Relaxed structures: F-43m CuI(110) on P21/m HfSe3(001)

3 cells of CuI(110) on 4 of HfSe3(001), with [1-1-2] along [010]; the film is strained by +3.7% and +1.6% in the plane and −2.1% along its normal. The learned potential PET-MAD placed the film on the substrate, for up to three pairs of terminations. DFT then relaxed up to 6 Å on each side of the interface, with the rest of the substrate held and the rest of the film rigid, and the same atoms of each slab alone.

The interface (27 Cu, 24 Hf, 27 I and 72 Se atoms), relaxed in r2SCAN+rVV10:
150
Lattice="7.4461 0 0 0 10.7531 0 0 0 57.6" pbc="T T F"
Se 0.932 5.163 6.53
Se 4.656 5.163 6.53
Se 0.932 10.54 6.53
Se 4.656 10.54 6.53
Se 0.925 2.143 6.551
Se 4.648 2.143 6.551
Se 0.925 7.519 6.551
Se 4.648 7.519 6.551
Hf 2.79 0.96 8.152
Hf 6.513 0.96 8.152
Hf 2.79 6.336 8.152
Hf 6.513 6.336 8.152
Se 2.792 3.65 9.141
Se 6.516 3.65 9.141
Se 2.792 9.026 9.141
Se 6.516 9.026 9.141
Se 0.93 0.956 10.121
Se 4.653 0.956 10.121
Se 0.93 6.333 10.121
Se 4.653 6.333 10.121
Hf 0.931 3.645 11.108
Hf 4.654 3.645 11.108
Hf 0.931 9.022 11.108
Hf 4.654 9.022 11.108
Se 2.792 2.452 12.706
Se 6.515 2.452 12.706
Se 2.792 4.816 12.738
Se 6.515 4.816 12.738
Se 2.792 7.828 12.706
Se 6.515 7.828 12.706
Se 2.792 10.193 12.738
Se 6.515 10.193 12.738
Se 0.931 1.014 15.949
Se 4.654 1.014 15.949
Se 0.931 6.39 15.949
Se 4.654 6.39 15.949
Se 0.931 3.378 15.981
Se 4.654 3.378 15.981
Se 0.931 8.754 15.981
Se 4.654 8.754 15.981
Hf 2.792 2.184 17.578
Hf 6.515 2.184 17.578
Hf 2.792 7.561 17.578
Hf 6.515 7.561 17.578
Se 2.792 4.875 18.557
Se 6.515 4.875 18.557
Se 2.792 10.252 18.557
Se 6.515 10.252 18.557
Se 0.931 2.185 19.545
Se 4.654 2.185 19.545
Se 0.931 7.561 19.545
Se 4.654 7.561 19.545
Hf 0.931 4.876 20.524
Hf 4.654 4.876 20.524
Hf 0.931 10.253 20.524
Hf 4.654 10.253 20.524
Se 2.792 3.683 22.121
Se 6.515 3.683 22.121
Se 2.792 9.059 22.121
Se 6.515 9.059 22.121
Se 2.792 0.67 22.154
Se 6.515 0.67 22.154
Se 2.792 6.047 22.154
Se 6.515 6.047 22.154
Se 0.931 2.244 25.364
Se 4.654 2.244 25.364
Se 0.931 4.609 25.396
Se 4.654 4.609 25.396
Se 0.931 7.621 25.364
Se 4.654 7.621 25.364
Se 0.931 9.985 25.396
Se 4.654 9.985 25.396
Hf 2.792 3.415 26.994
Hf 6.515 3.415 26.994
Hf 2.792 8.792 26.994
Hf 6.515 8.792 26.994
Se 2.794 0.746 27.999
Se 6.512 0.719 27.985
Se 2.773 6.124 27.953
Se 6.526 6.073 27.97
Se 0.925 3.412 28.977
Se 4.669 3.408 28.975
Se 0.936 8.784 28.963
Se 4.648 8.795 28.958
Hf 4.615 6.086 29.878
Hf 0.921 0.725 29.965
Hf 4.667 0.733 29.971
Hf 0.934 6.084 29.966
Se 6.422 7.35 31.339
Se 2.877 4.806 31.36
Se 6.497 1.976 31.503
Se 2.822 10.205 31.471
Se 6.544 10.357 31.609
Se 2.748 7.15 31.682
Se 2.722 1.808 31.801
Se 6.709 5.073 31.979
Cu 2.775 1.984 34.322
Cu 7.436 5.427 34.306
I 0.08 8.041 34.6
I 5.015 0.808 34.74
I 2.374 4.462 34.749
Cu 5.455 9.173 35.469
I 1.301 0.922 36.468
I 6.197 4.501 36.51
Cu 6.334 1.9 36.684
Cu 3.769 5.358 36.735
I 3.618 7.97 36.689
Cu 1.208 9.095 36.669
Cu 2.518 1.799 38.608
Cu 0.02 5.413 38.611
Cu 5.028 9.042 38.591
I 4.99 0.907 38.709
I 7.443 8.052 38.719
I 2.454 4.432 38.758
I 1.273 0.907 40.745
Cu 6.276 1.86 40.744
I 6.237 4.492 40.745
Cu 3.794 5.444 40.744
I 3.755 8.076 40.745
Cu 1.312 9.028 40.744
I 4.996 0.907 42.817
Cu 2.553 1.86 42.816
I 2.514 4.492 42.817
Cu 0.071 5.444 42.816
I 0.032 8.076 42.817
Cu 5.035 9.028 42.816
I 1.273 0.907 44.889
Cu 6.276 1.86 44.888
I 6.237 4.492 44.889
Cu 3.794 5.444 44.888
I 3.755 8.076 44.889
Cu 1.312 9.028 44.888
I 4.919 0.848 46.874
I 2.437 4.433 46.874
I 7.401 8.017 46.874
Cu 2.527 1.802 47.146
Cu 0.045 5.386 47.146
Cu 5.009 8.97 47.146
I 0.991 0.907 48.997
I 5.955 4.491 48.997
I 3.473 8.075 48.997
Cu 5.807 1.931 49.09
Cu 3.325 5.516 49.09
Cu 0.843 9.1 49.09
Cu 3.222 1.952 49.838
Cu 0.74 5.536 49.838
Cu 5.704 9.121 49.838
I 4.98 0.555 51.064
I 2.497 4.139 51.064
I 0.015 7.724 51.064

The strained slab of F-43m CuI(110) alone (27 Cu and 27 I atoms), relaxed in r2SCAN+rVV10:
54
Lattice="7.4461 0 0 0 10.7531 0 0 0 30.24" pbc="T T F"
I 4.981 0.564 6.871
I 2.499 4.15 6.875
I 0.02 7.732 6.875
Cu 3.209 1.948 8.093
Cu 0.731 5.532 8.099
Cu 5.697 9.12 8.098
Cu 5.786 1.947 8.847
Cu 3.313 5.532 8.847
Cu 0.829 9.117 8.848
I 0.986 0.921 8.946
I 5.948 4.505 8.945
I 3.468 8.091 8.946
Cu 2.526 1.808 10.797
Cu 0.043 5.391 10.795
Cu 5.008 8.975 10.796
I 4.92 0.858 11.064
I 2.437 4.444 11.064
I 7.401 8.028 11.065
I 1.271 0.917 13.05
Cu 6.274 1.87 13.049
I 6.235 4.501 13.05
Cu 3.792 5.454 13.049
I 3.753 8.086 13.05
Cu 1.31 9.038 13.049
I 4.994 0.917 15.122
Cu 2.551 1.87 15.121
I 2.512 4.501 15.122
Cu 0.069 5.454 15.121
I 0.03 8.086 15.122
Cu 5.033 9.038 15.121
I 1.271 0.917 17.194
Cu 6.274 1.87 17.193
I 6.235 4.501 17.194
Cu 3.792 5.454 17.193
I 3.753 8.086 17.194
Cu 1.31 9.038 17.193
I 4.918 0.858 19.179
I 2.436 4.442 19.179
I 7.4 8.027 19.179
Cu 2.525 1.812 19.451
Cu 0.043 5.396 19.451
Cu 5.007 8.98 19.451
I 0.99 0.917 21.302
I 5.954 4.501 21.302
I 3.472 8.085 21.302
Cu 5.806 1.941 21.395
Cu 3.324 5.526 21.395
Cu 0.841 9.11 21.395
Cu 3.22 1.962 22.143
Cu 0.738 5.546 22.143
Cu 5.702 9.13 22.143
I 4.978 0.565 23.369
I 2.496 4.149 23.369
I 0.014 7.734 23.369
